CaYPd5AsP (P4mm)

This crystal was built from MgYPd5P2 (P4/mmm; itself a constructed crystal) by replacing 50% of the P by As in an ordered pattern, then replacing Mg by Ca.

The geometry is from r2SCAN (VASP, 450 eV cutoff) under symmetry constraints. Values from PBEsol (VASP) and the machine-learned potential MACE-MPA-0 follow a separate relaxation.

Computing times, on virtual CPUs of a shared Intel Xeon server
Method | k-points | One run
r2SCAN (VASP) | 8×8×4 | 3.2 min on 2 CPUs
PBEsol (VASP) | 8×8×4 | 2.9 min on 1 CPU
r2SCAN-L (VASP) | 8×8×4 | 5.1 min on 1 CPU
MACE-MPA-0 | n/a | under 1 s on 1 CPU
One run is the wall time to compute the 9-atom cell from scratch, at fixed geometry with those k-points, plus any analysis of its bands, orbitals and charges, which differs between methods.

The formation energy's elemental references include orthorhombic P. The density of states is a broadened average over interpolated bands, and can be 20% or more from the value at the Fermi level itself.

data_CaYPd5AsP
_symmetry_space_group_name_H-M 'P4mm'
_symmetry_Int_Tables_number 99
_cell_length_a 4.214
_cell_length_b 4.214
_cell_length_c 8.777
_cell_angle_alpha 90
_cell_angle_beta 90
_cell_angle_gamma 90
loop_
_atom_site_label
_atom_site_fract_x
_atom_site_fract_y
_atom_site_fract_z
Ca1 0 0 0.5011
As1 0.5 0.5 0.125
P1 0.5 0.5 0.8574
Y1 0 0 0.9988
Pd1 0.5 0.5 0.5031
Pd2 0 0.5 0.2694
Pd3 0 0.5 0.7379

At 0 K, MACE-MPA-0 finds no imaginary vibration in a supercell of 36 atoms.

Method | Formation energy (eV/atom) | Volume per atom (Å³) | Bulk modulus (GPa) | Density of states at E_F (states/eV per atom)
r2SCAN | −0.853 | 17.32 | n/a | 0.22
PBEsol | −0.828 | 16.85 | n/a | 0.25
MACE-MPA-0 | −0.803 | 17.56 | 104 | n/a

It has no band gap in r2SCAN.